Relaxed point defects in HoPt8 (I4/mmm)

Each is one defect in a periodic cell, named by the atoms that it adds and removes. Nearby atoms may have rearranged, and its site needn't be the most stable one. Unless it was free, the lattice is the bulk crystal's, which may come from another functional.

One Pt vacancy (Ho6Pt47), relaxed in r2SCAN:
53
Lattice="8.4987 0 -3.9958 8.4987 -8.4987 -7.9917 0 0 -11.9875" pbc="T T T"
Pt 11.387 -8.482 -19.977
Pt 14.205 -5.748 -19.979
Pt 10.045 -6.964 -18.113
Ho 12.655 -4.351 -18.095
Pt 12.817 -7.142 -18.019
Pt 7.099 -7.046 -18.009
Pt 9.865 -4.206 -18.027
Ho 8.553 -8.453 -16.043
Pt 11.33 -5.704 -16.007
Pt 14.159 -5.693 -16.01
Pt 8.552 -5.633 -16.015
Pt 11.32 -2.879 -16.011
Pt 8.476 -2.815 -15.966
Pt 7.119 -7.084 -13.978
Pt 9.939 -7.058 -13.985
Pt 12.757 -7.119 -13.989
Pt 7.048 -4.269 -14.007
Ho 12.723 -4.274 -13.985
Pt 9.879 -4.24 -13.982
Pt 4.242 -1.455 -13.996
Pt 7.07 -1.419 -14.002
Pt 11.364 -8.445 -11.956
Pt 11.293 -5.667 -11.964
Pt 14.119 -5.678 -11.96
Pt 8.494 -5.617 -11.956
Pt 5.644 -2.862 -12.024
Pt 8.461 -2.796 -12.025
Pt 11.304 -2.838 -11.961
Pt 5.697 -0.043 -12.001
Ho 8.544 -8.444 -11.928
Pt 7.075 -7.022 -9.967
Pt 7.052 -4.226 -9.984
Pt 9.856 -4.181 -9.952
Pt 1.477 -1.424 -10.012
Pt 4.273 -1.447 -9.996
Pt 7.082 -1.416 -9.99
Pt 12.791 -7.132 -9.944
Pt 10.033 -6.952 -9.858
Ho 12.646 -4.342 -9.876
Ho 8.53 -8.468 -7.992
Pt 8.515 -5.61 -7.994
Pt 5.636 -2.854 -7.955
Pt 8.456 -2.802 -7.979
Pt 11.249 -2.792 -7.992
Pt 2.882 -0.004 -8.023
Pt 5.703 -0.037 -7.954
Pt 7.044 -4.257 -5.983
Pt 4.23 -1.45 -5.973
Pt 1.414 -1.379 -6.001
Pt 7.08 -1.429 -5.977
Pt 5.647 -2.851 -3.996
Pt 5.683 -0.022 -4.013
Pt 1.453 -1.4 -1.971
